Relaxed point defects in La2Zn2SbAsO2 (P2/m)

Each is one defect in a periodic cell, named by the atoms that it adds and removes. Nearby atoms may have rearranged, and its site needn't be the most stable one. Unless it was free, the lattice is the bulk crystal's, which may come from another functional.

La in place of one O atom (As8La17O15Sb8Zn16, charge -2, atomic moments summing to 0.4 μB), relaxed in r2SCAN:
64
Lattice="7.2598 -8.3588 0.0053 7.2598 8.3588 0.0053 -2.2786 0 10.9467" pbc="T T T"
O 4.748 -4.042 0.841
O 8.51 -1.957 0.838
O 12.007 -0.138 0.845
O 8.511 6.136 0.837
O 4.96 -0.111 0.865
O 8.333 2.09 0.854
O 4.961 4.291 0.866
La 5.657 -6.27 1.389
La 9.852 -3.881 1.419
La 6.14 -2.177 1.421
La 2.59 -0.301 1.41
La 9.661 0.105 1.431
La 5.932 2.088 1.439
La 9.662 4.072 1.43
La 6.14 6.354 1.419
La 8.476 -6.273 2.223
As 3.599 -2.138 3.675
As 10.857 -2.033 3.681
Sb 7.237 -0.005 3.74
As 10.766 2.093 3.718
Sb 7.24 4.185 3.74
As 3.61 2.096 3.832
Sb 7.227 -4.133 3.905
Sb -0.034 -0.051 3.9
Zn 4.719 -0.044 4.411
Zn 4.722 4.235 4.411
Zn 4.672 -4.205 4.46
Zn 11.929 0.036 4.465
Zn 1.337 -2.142 4.646
Zn 8.594 -2.038 4.651
Zn 8.477 2.091 4.662
Zn 1.25 2.09 5.071
Zn 3.725 -2.138 6.302
Zn 10.984 -2.042 6.308
Zn 10.913 2.087 6.3
Zn 3.667 2.089 6.42
Zn 7.528 -0.002 6.495
Zn 7.528 4.178 6.495
Zn 7.538 -4.162 6.639
Zn 0.281 -0.025 6.633
Sb 4.998 -4.23 7.229
Sb 4.99 -0.016 7.169
Sb 12.259 0.05 7.235
Sb 4.99 4.197 7.168
As 1.436 -2.116 7.267
As 8.695 -2.066 7.271
As 8.64 2.089 7.274
As 1.385 2.089 7.485
La 2.524 -4.211 9.446
La 6.207 -2.08 9.432
La 6.208 6.259 9.43
La 2.587 -0.031 9.465
La 9.784 0.032 9.451
La 6.204 2.089 9.463
La 2.587 4.21 9.466
La 6.178 -6.27 9.618
O 3.733 -6.27 10.001
O 7.499 -4.009 10
O 3.804 -2.109 10.04
O 0.239 -0.173 9.992
O 7.346 0.009 10.006
O 7.345 4.167 10.006
O 3.805 6.286 10.039
O 3.749 2.089 10.068

La in place of one As atom (As7La17O16Sb8Zn16, charge +2), relaxed in r2SCAN:
64
Lattice="7.2598 -8.3588 0.0053 7.2598 8.3588 0.0053 -2.2786 0 10.9467" pbc="T T T"
O 8.486 -6.211 0.827
O 4.834 4.27 0.8
O 8.44 6.297 0.82
O 4.837 -4.112 0.872
O 8.421 -2.021 0.86
O 12.106 0.071 0.871
O 8.484 2.131 0.857
O 4.695 0.136 1.007
La 2.3 -0.018 1.256
La 6.003 -6.214 1.437
La 9.676 -4.097 1.411
La 6.015 -2.042 1.439
La 6.068 2.247 1.393
La 6.028 6.343 1.441
La 9.686 0.009 1.469
La 9.658 4.166 1.482
As 10.941 -2.159 3.642
As 10.851 1.929 3.639
As 3.63 -2.311 3.726
Sb 7.318 -4.141 3.786
Sb 7.188 0.114 3.756
Sb 0.283 0.226 3.825
Sb 7.162 4.235 3.778
Zn 4.334 3.656 4.027
La 4.052 0.52 4.154
Zn 4.735 -4.475 4.395
Zn 12.114 -0.075 4.422
Zn 8.704 -1.938 4.585
Zn 1.274 -2.06 4.662
Zn 8.597 2.24 4.662
Zn 1.642 2.39 4.85
Zn 5.908 -2.041 4.959
Zn 10.949 -2.053 6.24
Zn 10.888 2.114 6.291
Zn 3.532 -2.027 6.407
Zn 7.481 0.158 6.52
Zn 3.459 2.312 6.486
Zn 7.441 4.26 6.487
Zn 7.52 -4.097 6.635
Zn 0.221 0.144 6.563
Sb 4.931 -4.093 7.131
Sb 4.88 0.124 7.129
As 8.621 -1.963 7.205
Sb 12.2 0.067 7.156
Sb 4.937 4.254 7.165
As 1.287 -1.997 7.296
As 8.621 2.206 7.268
As 1.254 2.192 7.532
La 6.126 -6.163 9.438
La 9.788 0.075 9.442
La 2.535 4.279 9.409
La 6.124 6.275 9.4
La 2.49 -4.094 9.453
La 6.168 -1.993 9.458
La 2.497 0.098 9.476
La 6.189 2.157 9.457
O 7.319 -4.028 10.047
O 0.051 0.021 9.976
O 3.711 -6.181 10.066
O 3.699 -1.964 10.091
O 7.388 0.034 10.054
O 3.776 2.118 10.06
O 7.39 4.203 10.069
O 3.722 6.373 10.057

La in place of one As atom (As7La17O16Sb8Zn16, charge +4), loosely relaxed in r2SCAN:
64
Lattice="7.2598 -8.3588 0.0053 7.2598 8.3588 0.0053 -2.2786 0 10.9467" pbc="T T T"
O 8.498 -2.054 0.796
O 4.883 -0.013 0.81
O 8.487 2.086 0.831
O 4.884 4.196 0.803
O 8.5 6.231 0.801
O 4.846 -4.209 0.863
O 12.106 0.024 0.868
La 9.778 -4.013 1.333
La 2.519 -0.17 1.34
O 1.774 2.088 1.316
La 6.062 -2.071 1.408
La 9.682 0.01 1.445
La 6.115 2.091 1.393
La 6.064 6.249 1.404
La 5.923 -6.272 1.517
La 9.681 4.161 1.451
As 10.779 -2.265 3.681
As 3.531 -1.939 3.667
Sb 7.243 -0.005 3.736
As 10.795 2.075 3.667
Sb 7.24 4.183 3.734
Sb 7.089 -4.109 3.765
Sb -0.153 -0.065 3.759
La 1.902 2.102 3.999
Zn 4.514 -4.099 4.395
Zn 11.788 -0.109 4.398
Zn 4.745 0.157 4.458
Zn 4.739 3.999 4.459
Zn 8.501 2.091 4.645
Zn 1.293 -2.11 4.698
Zn 8.542 -2.075 4.711
Zn 6.343 -6.269 5.573
Zn 4.066 2.083 6.127
Zn 3.783 -2.07 6.23
Zn 11.037 -2.117 6.243
Zn 10.909 2.086 6.292
Zn 7.69 -4.113 6.519
Zn 0.431 -0.067 6.516
Zn 7.633 0.002 6.492
Zn 7.636 4.179 6.491
Sb 5.086 -4.204 7.141
Sb 12.344 0.023 7.143
As 1.611 2.091 7.053
Sb 5.107 -0.024 7.171
Sb 5.111 4.199 7.166
As 1.526 -2.119 7.27
As 8.779 -2.058 7.28
As 8.717 2.091 7.29
La 2.621 -4.184 9.449
La 6.257 -2.055 9.401
La 2.647 0.007 9.391
La 6.281 2.095 9.429
La 2.647 4.173 9.385
La 6.26 6.238 9.407
La 6.313 -6.272 9.511
La 9.881 0.004 9.456
O 7.419 -4.193 9.991
O 3.797 -2.101 10.029
O 0.163 0.012 9.995
O 7.471 -0.002 10.041
O 3.806 2.09 10.035
O 7.474 4.186 10.046
O 3.802 6.279 10.026
O 4.015 -6.272 10.185

La in place of one As atom (As7La17O16Sb8Zn16, charge +6), relaxed in r2SCAN:
64
Lattice="7.2598 -8.3588 0.0053 7.2598 8.3588 0.0053 -2.2786 0 10.9467" pbc="T T T"
O 8.388 2.086 0.75
O 4.8 -4.216 0.823
O 8.497 -2.072 0.796
O 4.93 -0.088 0.762
O 12.059 0.027 0.827
O 4.927 4.268 0.76
O 8.498 6.246 0.798
La 5.956 2.091 1.27
La 9.9 -4.04 1.436
La 6.113 -2.148 1.401
La 2.648 -0.148 1.437
La 9.645 0.014 1.369
La 9.647 4.155 1.37
La 6.114 6.323 1.4
La 5.761 -6.274 1.49
O 3.231 2.087 2.332
As 3.543 -2.184 3.579
As 10.79 -2.019 3.588
Sb 7.275 0.068 3.644
As 10.782 2.071 3.631
Sb 7.286 4.122 3.649
Sb 7.408 -4.307 3.67
Sb 0.15 0.131 3.669
Zn 4.711 -4.219 4.268
Zn 11.974 0.009 4.288
Zn 5.05 -0.627 4.532
La 2.678 2.102 4.497
Zn 5.05 4.792 4.529
Zn 1.256 -2.111 4.607
Zn 8.499 -2.056 4.613
Zn 8.543 2.091 4.725
Zn 6.391 -6.266 5.327
Zn 3.583 -2.15 6.259
Zn 10.843 -2.034 6.269
Zn 10.897 2.084 6.292
Zn 7.538 0.073 6.449
Zn 7.613 -4.087 6.495
Zn 0.347 -0.087 6.489
Zn 7.54 4.11 6.452
Sb 5.032 -4.179 7.046
Sb 4.965 -0.034 7.056
Sb 12.288 -0.005 7.059
Sb 4.967 4.212 7.058
As 1.36 -2.16 7.224
As 8.62 -2.012 7.23
As 1.306 2.092 7.272
As 8.682 2.092 7.288
Zn 3.696 2.087 7.54
La 6.216 -6.272 9.262
La 2.589 -4.201 9.422
La 6.191 -2.096 9.429
La 2.516 -0.128 9.391
La 9.85 0.02 9.425
La 6.3 2.086 9.401
La 2.518 4.306 9.389
La 6.196 6.273 9.433
O 3.698 2.087 9.796
O 3.787 -2.167 10.002
O 7.416 -0.001 9.979
O 7.417 4.175 9.981
O 3.79 6.345 10.002
O 7.346 -4.301 10.096
O 0.087 0.121 10.097
O 3.969 -6.272 10.158

La in place of one As atom (As7La17O16Sb8Zn16, charge -2), loosely relaxed in r2SCAN:
64
Lattice="7.2598 -8.3588 0.0053 7.2598 8.3588 0.0053 -2.2786 0 10.9467" pbc="T T T"
O 8.502 -1.969 0.845
O 5.043 -0.165 0.817
O 5.031 4.345 0.817
O 8.5 6.141 0.85
O 8.212 -6.231 0.897
O 4.837 -4.197 0.891
O 12.094 0.012 0.896
O 8.537 2.087 0.871
La 9.866 -3.838 1.425
La 2.621 -0.359 1.432
La 5.952 -6.27 1.484
La 6.121 -2.151 1.464
La 9.687 0.056 1.51
La 5.943 2.085 1.484
La 9.687 4.117 1.513
La 6.118 6.321 1.465
La 2.305 2.083 2.883
As 3.692 -2.192 3.694
As 10.941 -2 3.701
As 10.877 2.086 3.686
Sb 7.202 0.005 3.772
Sb 7.205 4.166 3.772
Sb 7.415 -4.196 3.9
Sb 0.152 0.006 3.896
Zn 4.501 0.28 4.101
Zn 4.5 3.894 4.105
Zn 4.814 -4.234 4.425
Zn 12.068 0.046 4.431
Zn 1.389 -2.195 4.629
Zn 8.641 -1.993 4.642
Zn 8.554 2.087 4.601
Zn 1.164 2.085 5.359
Zn 3.622 2.088 5.823
Zn 10.995 -2.141 6.301
Zn 3.743 -2.041 6.292
Zn 10.914 2.088 6.302
Zn 7.458 -0.001 6.5
Zn 7.459 4.178 6.5
Zn 7.519 -4.157 6.741
Zn 0.257 -0.029 6.736
Sb 4.926 0.096 7.138
Sb 4.927 4.087 7.135
Sb 4.962 -4.193 7.196
Sb 12.22 0.012 7.202
As 8.638 2.09 7.246
As 1.427 -2.12 7.275
As 8.68 -2.06 7.284
As 1.328 2.089 7.705
La 6.199 -2.029 9.406
La 6.2 6.209 9.411
La 2.542 -4.2 9.456
La 2.609 -0.024 9.46
La 9.801 0.017 9.461
La 6.187 2.089 9.476
La 2.611 4.207 9.459
La 6.201 -6.267 9.604
O 3.652 -6.274 10.074
O 7.373 -4.041 10.063
O 3.826 -2.188 10.055
O 0.106 -0.138 10.069
O 7.421 0.031 10.058
O 3.792 2.089 10.119
O 7.423 4.146 10.059
O 3.828 6.361 10.056

La in place of one As atom (As7La17O16Sb8Zn16, charge -4, atomic moments summing to 0.9 μB), loosely relaxed in r2SCAN:
64
Lattice="7.2598 -8.3588 0.0053 7.2598 8.3588 0.0053 -2.2786 0 10.9467" pbc="T T T"
O 8.069 -5.391 0.848
O 8.487 -1.924 0.84
O 5.118 -0.139 0.831
O 5.034 4.356 0.846
O 8.418 6.041 0.847
O 4.854 -4.296 0.906
O 12.012 -0.011 0.905
O 8.519 2.078 0.882
La 9.828 -3.798 1.378
La 6.091 -2.214 1.434
La 2.718 -0.517 1.406
La 5.975 -6.298 1.487
La 9.659 0.072 1.503
La 5.939 2.099 1.47
La 9.711 4.129 1.487
La 6.137 6.367 1.453
La 2.188 2.031 2.755
As 3.719 -2.243 3.749
As 10.934 -1.995 3.706
As 10.877 2.07 3.702
Sb 7.178 -0.026 3.765
Sb 7.197 4.148 3.769
Sb 0.179 -0.017 3.929
Sb 7.447 -4.225 3.981
Zn 4.474 0.251 4.044
Zn 4.451 3.901 4.011
Zn 12.086 0.034 4.442
Zn 4.854 -4.282 4.467
Zn 1.407 -2.232 4.648
Zn 8.535 2.058 4.598
Zn 8.646 -1.992 4.661
Zn 1.27 2.053 5.385
Zn 3.7 2.076 5.705
Zn 3.767 -2.09 6.331
Zn 10.999 -2.134 6.3
Zn 10.908 2.071 6.31
Zn 7.443 -0.004 6.494
Zn 7.452 4.179 6.497
Zn 0.254 -0.01 6.724
Zn 7.528 -4.17 6.751
Sb 4.901 0.097 7.126
Sb 4.916 4.071 7.105
Sb 12.221 0.006 7.233
As 8.629 2.088 7.241
Sb 4.972 -4.242 7.266
As 1.42 -2.126 7.285
As 8.682 -2.045 7.277
As 1.285 2.089 7.754
La 6.202 -2.015 9.39
La 6.217 6.21 9.438
La 2.527 -4.197 9.486
La 2.569 -0.06 9.482
La 9.81 0.007 9.482
La 6.169 2.08 9.477
La 2.611 4.213 9.477
La 6.205 -6.309 9.747
O 7.533 -3.862 10.012
O 3.87 -2.222 10.046
O 0.162 -0.158 10.029
O 7.402 0.048 10.044
O 7.399 4.069 10.038
O 3.8 6.342 10.038
O 3.627 -6.319 10.076
O 3.82 2.11 10.124

La in place of one As atom (As7La17O16Sb8Zn16, charge +3, atomic moments summing to 0.4 μB), relaxed in r2SCAN:
64
Lattice="7.2598 -8.3588 0.0053 7.2598 8.3588 0.0053 -2.2786 0 10.9467" pbc="T T T"
O 8.484 -6.206 0.816
O 4.822 4.25 0.818
O 8.44 6.301 0.826
O 4.819 -4.119 0.864
O 8.432 -2.042 0.85
O 12.103 0.063 0.868
O 8.464 2.121 0.854
O 4.701 0.124 0.99
La 2.305 -0.005 1.255
La 6 -6.221 1.427
La 9.673 -4.102 1.412
La 6.011 -2.056 1.423
La 6.065 2.222 1.368
La 6.026 6.34 1.437
La 9.68 -0.001 1.458
La 9.644 4.162 1.474
As 10.823 1.918 3.639
As 3.599 -2.314 3.719
As 10.931 -2.134 3.658
Sb 7.172 0.073 3.746
Sb 7.292 -4.139 3.753
Sb 0.3 0.229 3.822
Sb 7.086 4.186 3.792
La 4.071 0.5 4.135
Zn 4.313 3.835 4.337
Zn 4.709 -4.488 4.387
Zn 12.126 -0.045 4.457
Zn 8.693 -1.949 4.599
Zn 1.231 -2.078 4.684
Zn 8.564 2.197 4.672
Zn 1.658 2.444 4.798
Zn 5.882 -2.076 4.968
Zn 10.948 -2.016 6.267
Zn 10.895 2.116 6.28
Zn 3.533 -2.018 6.408
Zn 7.493 0.153 6.512
Zn 3.524 2.341 6.492
Zn 7.479 4.244 6.499
Zn 7.526 -4.079 6.595
Zn 0.233 0.12 6.551
Sb 4.942 -4.085 7.119
Sb 4.892 0.135 7.109
As 8.628 -1.96 7.207
Sb 12.218 0.083 7.172
Sb 4.968 4.292 7.187
As 1.296 -2.005 7.302
As 8.636 2.194 7.268
As 1.285 2.203 7.425
La 6.137 -6.16 9.428
La 2.491 -4.102 9.446
La 9.792 0.073 9.442
La 2.528 4.287 9.417
La 6.135 6.288 9.412
La 6.175 -2 9.453
La 2.507 0.089 9.46
La 6.195 2.15 9.453
O 7.341 -4.044 10.038
O 0.071 0.041 9.966
O 3.765 2.116 10.046
O 3.723 -6.182 10.057
O 3.705 -1.967 10.077
O 7.382 0.035 10.05
O 7.381 4.197 10.071
O 3.723 6.357 10.059

La in place of one As atom (As7La17O16Sb8Zn16, charge +1, atomic moments summing to 0.5 μB), relaxed in r2SCAN:
64
Lattice="7.2598 -8.3588 0.0053 7.2598 8.3588 0.0053 -2.2786 0 10.9467" pbc="T T T"
O 8.446 -6.203 0.81
O 4.83 4.268 0.809
O 8.432 6.306 0.829
O 4.833 -4.11 0.878
O 8.421 -2.022 0.864
O 12.104 0.07 0.873
O 8.492 2.137 0.855
O 4.703 0.12 1.024
La 2.296 0.017 1.294
La 6.006 -6.211 1.437
La 9.678 -4.113 1.429
La 6.064 2.245 1.414
La 6.03 6.346 1.449
La 6.019 -2.042 1.456
La 9.693 0.008 1.473
La 9.658 4.174 1.492
As 10.88 1.926 3.641
As 3.608 -2.332 3.743
As 10.954 -2.18 3.653
Sb 7.232 0.143 3.744
Sb 7.316 -4.119 3.79
Sb 0.256 0.211 3.833
Sb 7.166 4.238 3.787
La 4.092 0.502 4.127
Zn 4.345 3.612 4.055
Zn 4.744 -4.465 4.401
Zn 12.124 -0.095 4.413
Zn 8.706 -1.925 4.547
Zn 8.629 2.256 4.62
Zn 1.78 2.421 4.62
Zn 1.275 -2.063 4.653
Zn 5.911 -2.001 5
Zn 10.93 -2.061 6.25
Zn 10.878 2.116 6.3
Zn 3.529 -2.018 6.425
Zn 3.453 2.32 6.449
Zn 7.45 0.149 6.51
Zn 7.421 4.258 6.487
Zn 7.518 -4.128 6.603
Zn 0.225 0.15 6.56
Sb 4.924 -4.097 7.141
Sb 4.866 0.139 7.143
As 8.594 -1.974 7.198
Sb 12.193 0.062 7.158
Sb 4.925 4.254 7.203
As 1.275 -2.002 7.303
As 8.604 2.198 7.256
As 1.263 2.183 7.512
La 6.131 -6.166 9.429
La 9.781 0.07 9.441
La 2.524 4.266 9.415
La 6.123 6.282 9.417
La 2.485 -4.095 9.456
La 6.163 -1.998 9.465
La 2.486 0.102 9.487
La 6.186 2.16 9.461
O 0.053 0.035 10.001
O 3.692 -6.184 10.062
O 7.319 -4.036 10.056
O 3.699 -1.968 10.099
O 7.383 0.033 10.059
O 3.76 2.118 10.078
O 7.391 4.213 10.076
O 3.716 6.378 10.063

La in place of one As atom (As7La17O16Sb8Zn16, charge +5, atomic moments summing to 0.3 μB), loosely relaxed in r2SCAN:
64
Lattice="7.2598 -8.3588 0.0053 7.2598 8.3588 0.0053 -2.2786 0 10.9467" pbc="T T T"
O 4.816 -4.208 0.818
O 8.49 -2.08 0.799
O 4.913 -0.075 0.765
O 12.076 0.022 0.821
O 8.409 2.087 0.759
O 4.912 4.253 0.761
O 8.49 6.255 0.8
La 5.93 2.091 1.299
La 5.84 -6.273 1.44
La 9.853 -4.106 1.413
La 6.099 -2.143 1.4
La 2.595 -0.076 1.411
La 9.657 0.011 1.374
La 9.657 4.161 1.375
La 6.099 6.318 1.397
O 3.391 2.089 2.425
As 3.537 -2.161 3.566
As 10.79 -2.035 3.574
Sb 7.286 0.055 3.638
As 10.798 2.078 3.618
Sb 7.296 4.132 3.641
Sb 7.412 -4.295 3.696
Sb 0.152 0.12 3.694
Zn 4.72 -4.205 4.261
Zn 11.981 0.008 4.27
Zn 5.053 -0.62 4.523
La 2.691 2.098 4.519
Zn 5.053 4.788 4.522
Zn 1.26 -2.109 4.622
Zn 8.507 -2.059 4.627
Zn 8.543 2.091 4.712
Zn 6.408 -6.266 5.358
Zn 3.6 -2.185 6.244
Zn 10.853 -2.014 6.253
Zn 10.886 2.085 6.257
Zn 7.527 0.064 6.448
Zn 7.615 -4.086 6.498
Zn 0.349 -0.092 6.495
Zn 7.531 4.116 6.451
Sb 4.952 -0.035 7.05
Sb 5.035 -4.203 7.063
Sb 12.288 0.013 7.069
Sb 4.956 4.208 7.054
As 1.374 -2.167 7.231
As 8.629 -2.008 7.236
As 1.286 2.092 7.322
As 8.666 2.09 7.268
Zn 3.686 2.086 7.55
La 6.183 -6.273 9.346
La 2.578 -4.206 9.408
La 6.194 -2.104 9.432
La 2.504 -0.135 9.394
La 9.838 0.024 9.411
La 6.291 2.087 9.416
La 2.501 4.313 9.39
La 6.195 6.281 9.433
O 3.705 2.088 9.808
O 3.789 -2.163 10.004
O 7.409 0.002 9.985
O 0.117 0.064 10.048
O 7.409 4.172 9.986
O 3.789 6.338 10.003
O 3.843 -6.271 10.073
O 7.374 -4.246 10.051

La in place of one As atom (As7La17O16Sb8Zn16, charge -1, atomic moments summing to 0.5 μB), loosely relaxed in r2SCAN:
64
Lattice="7.2598 -8.3588 0.0053 7.2598 8.3588 0.0053 -2.2786 0 10.9467" pbc="T T T"
O 8.495 -1.966 0.837
O 4.969 -0.153 0.83
O 4.956 4.331 0.828
O 8.493 6.136 0.846
O 8.293 -6.205 0.902
O 4.846 -4.199 0.887
O 12.104 0.015 0.892
O 8.484 2.087 0.882
La 9.813 -3.806 1.398
La 2.577 -0.402 1.418
La 5.991 -6.267 1.482
La 6.101 -2.142 1.463
La 9.691 0.068 1.509
La 5.986 2.086 1.485
La 9.691 4.102 1.513
La 6.095 6.313 1.464
La 2.429 2.08 2.908
As 3.689 -2.22 3.692
As 10.937 -1.986 3.689
As 10.879 2.078 3.674
Sb 7.194 -0.004 3.771
Sb 7.202 4.177 3.77
Sb 7.438 -4.207 3.878
Sb 0.169 0.019 3.873
Zn 4.511 0.184 4.171
Zn 4.518 3.975 4.161
Zn 4.828 -4.258 4.424
Zn 12.074 0.049 4.436
Zn 1.388 -2.188 4.648
Zn 8.546 2.088 4.604
Zn 8.643 -1.992 4.653
Zn 1.172 2.086 5.345
Zn 3.65 2.088 5.823
Zn 10.989 -2.138 6.301
Zn 3.734 -2.045 6.299
Zn 10.909 2.088 6.299
Zn 7.461 0 6.503
Zn 7.462 4.178 6.504
Zn 7.519 -4.156 6.726
Zn 0.255 -0.025 6.725
Sb 4.926 0.093 7.139
Sb 4.928 4.09 7.137
Sb 4.964 -4.191 7.188
Sb 12.219 0.01 7.196
As 8.636 2.091 7.244
As 1.42 -2.116 7.276
As 8.677 -2.061 7.28
As 1.333 2.09 7.687
La 6.19 -2.017 9.389
La 6.191 6.201 9.399
La 2.543 -4.2 9.455
La 2.598 -0.029 9.459
La 9.802 0.019 9.462
La 6.179 2.09 9.468
La 2.602 4.211 9.455
La 6.183 -6.264 9.588
O 3.695 -6.274 10.077
O 7.385 -4.035 10.059
O 3.815 -2.167 10.057
O 0.114 -0.137 10.078
O 7.419 0.043 10.061
O 3.776 2.09 10.13
O 7.421 4.136 10.062
O 3.817 6.342 10.06

La in place of one As atom (As7La17O16Sb8Zn16, charge -3, atomic moments summing to 0.4 μB), loosely relaxed in r2SCAN:
64
Lattice="7.2598 -8.3588 0.0053 7.2598 8.3588 0.0053 -2.2786 0 10.9467" pbc="T T T"
O 8.505 -1.958 0.84
O 5.119 -0.122 0.82
O 5.011 4.355 0.825
O 8.151 -5.715 0.879
O 4.865 -4.281 0.903
O 12.071 -0.002 0.905
O 8.526 2.076 0.884
O 8.412 6.11 0.869
La 9.824 -3.844 1.39
La 6.099 -2.192 1.436
La 2.761 -0.502 1.412
La 5.956 -6.27 1.491
La 9.677 0.059 1.509
La 5.963 2.097 1.47
La 9.703 4.141 1.49
La 6.103 6.322 1.471
La 2.272 2.039 2.811
As 3.718 -2.246 3.738
As 10.93 -2.016 3.7
As 10.874 2.066 3.69
Sb 7.191 -0.022 3.771
Sb 7.211 4.148 3.771
Sb 7.445 -4.223 3.944
Sb 0.154 -0.01 3.888
Zn 4.488 3.896 4.044
Zn 4.491 0.234 4.091
Zn 12.065 0.023 4.449
Zn 4.852 -4.284 4.452
Zn 1.394 -2.211 4.628
Zn 8.544 2.06 4.601
Zn 8.643 -1.998 4.658
Zn 1.24 2.049 5.361
Zn 3.685 2.086 5.742
Zn 3.745 -2.051 6.31
Zn 10.993 -2.137 6.299
Zn 10.904 2.085 6.305
Zn 7.451 -0.003 6.499
Zn 7.454 4.18 6.498
Zn 7.518 -4.173 6.732
Zn 0.239 -0.011 6.738
Sb 4.909 0.102 7.141
Sb 4.923 4.086 7.119
Sb 4.952 -4.205 7.228
Sb 12.21 0.014 7.217
As 8.631 2.094 7.246
As 1.411 -2.111 7.279
As 8.677 -2.058 7.282
As 1.314 2.08 7.722
La 6.208 -2.013 9.392
La 6.212 6.223 9.448
La 2.513 -4.174 9.482
La 2.584 -0.056 9.47
La 9.802 0.017 9.472
La 6.172 2.086 9.48
La 2.61 4.211 9.461
La 6.206 -6.222 9.637
O 7.455 -3.957 10.015
O 3.882 -2.21 10.045
O 7.387 4.085 10.049
O 3.661 -6.32 10.082
O 0.004 -0.063 10.114
O 7.418 0.04 10.056
O 3.809 2.115 10.116
O 3.814 6.364 10.051

La in place of one Sb atom (As8La17O16Sb7Zn16, charge +2), loosely relaxed in r2SCAN:
64
Lattice="7.2598 -8.3588 0.0053 7.2598 8.3588 0.0053 -2.2786 0 10.9467" pbc="T T T"
O 4.905 -0.048 0.833
O 8.501 6.247 0.84
O 8.535 -6.301 0.929
O 4.868 -4.218 0.896
O 8.533 -2.09 0.859
O 12.178 -0.018 0.896
O 8.506 2.05 0.893
O 4.894 4.21 0.858
La 6.017 -6.271 1.368
La 9.772 -4.127 1.434
La 2.572 -0.127 1.377
La 6.068 6.249 1.416
La 6.089 -2.079 1.46
La 9.713 -0.022 1.478
La 6.081 2.114 1.478
La 9.701 4.131 1.493
Zn 1.275 1.811 3.212
As 10.87 -2.155 3.629
As 3.652 2.08 3.589
As 3.439 -2.014 3.673
As 10.913 2.096 3.688
Sb 7.324 -4.096 3.757
Sb 7.311 0.11 3.784
Sb 7.367 4.51 3.837
Zn 0.967 -1.101 4.319
Zn 4.668 -4.016 4.395
Zn 4.738 -0.034 4.361
Zn 4.827 4.142 4.404
Zn 8.609 -1.982 4.67
Zn 11.148 -0.087 4.731
Zn 8.586 2.285 4.677
La 6.443 -6.695 5.19
Zn 3.563 -2.145 6.241
Zn 3.564 1.953 6.165
Zn 10.922 -2.347 6.336
Zn 7.491 -0.053 6.515
Zn 7.56 4.208 6.511
Zn 7.683 -4.182 6.563
Zn 0.506 -0.394 6.589
Zn 10.884 1.99 6.826
Sb 5.048 -4.233 7.101
Sb 4.963 -0.087 7.14
Sb 5.002 3.991 7.147
Sb 12.268 -0.221 7.192
As 8.676 -2.115 7.282
As 1.374 1.981 7.292
As 8.574 2.034 7.295
As 1.487 -2.292 7.542
La 2.613 -0.048 9.428
La 2.603 4.119 9.43
La 6.282 -6.315 9.498
La 2.584 -4.228 9.485
La 6.215 -2.121 9.46
La 9.819 -0.074 9.469
La 6.216 2.025 9.49
La 6.254 6.141 9.465
O 3.834 -6.335 10.035
O 0.166 -0.027 10.031
O 7.421 -4.222 10.059
O 3.857 -2.167 10.093
O 7.451 -0.042 10.075
O 3.8 2.082 10.096
O 7.412 4.096 10.108
O 3.773 6.233 10.056

La in place of one Sb atom (As8La17O16Sb7Zn16, charge +4), relaxed in r2SCAN:
64
Lattice="7.2598 -8.3588 0.0053 7.2598 8.3588 0.0053 -2.2786 0 10.9467" pbc="T T T"
O 8.498 -6.301 0.838
O 4.882 -4.168 0.824
O 4.881 4.176 0.827
O 8.498 6.309 0.844
O 8.55 -2.091 0.87
O 4.906 0.001 0.891
O 8.552 2.092 0.872
O 12.336 0.004 1.047
La 6.092 -6.153 1.277
La 6.092 6.159 1.285
La 2.541 0.002 1.447
La 9.719 0.002 1.437
La 9.723 -4.203 1.456
La 6.095 -2.105 1.457
La 6.094 2.109 1.461
La 9.724 4.206 1.46
As 3.623 2.056 3.641
As 3.616 -2.052 3.654
As 10.848 -2.077 3.695
As 10.839 2.096 3.694
Sb 7.272 -4.534 3.798
Sb 7.313 -0.005 3.783
Sb 7.276 4.524 3.792
La 12.88 0.025 4.165
Zn 4.752 -4.115 4.48
Zn 4.746 0.004 4.468
Zn 4.757 4.119 4.478
Zn 1.368 -1.536 4.611
Zn 1.379 1.524 4.604
Zn 8.453 -2.352 4.657
Zn 8.443 2.343 4.664
Zn 9.783 0 4.921
Zn 11.04 -2.151 6.324
Zn 3.761 -2.094 6.277
Zn 3.771 2.093 6.263
Zn 11.028 2.151 6.326
Zn 7.602 -4.236 6.525
Zn 7.6 4.236 6.521
Zn 0.483 0.001 6.558
Zn 7.526 -0.002 6.642
Sb 12.362 0.003 7.122
Sb 5.076 -4.157 7.194
As 8.736 -2.089 7.225
Sb 5.03 0.001 7.2
As 8.729 2.093 7.228
Sb 5.077 4.159 7.191
As 1.498 -2.078 7.261
As 1.51 2.084 7.25
La 6.311 -6.27 9.446
La 2.599 -4.13 9.392
La 9.89 0.002 9.449
La 2.602 4.139 9.395
La 6.261 -2.099 9.469
La 2.644 0.005 9.465
La 6.261 2.103 9.472
La 6.31 6.276 9.45
O 3.795 -6.269 9.981
O 3.796 6.274 9.985
O 7.45 -4.207 10.056
O 3.843 -2.091 10.088
O 0.229 0.003 10.066
O 7.556 0.001 10.075
O 3.844 2.098 10.09
O 7.446 4.212 10.06
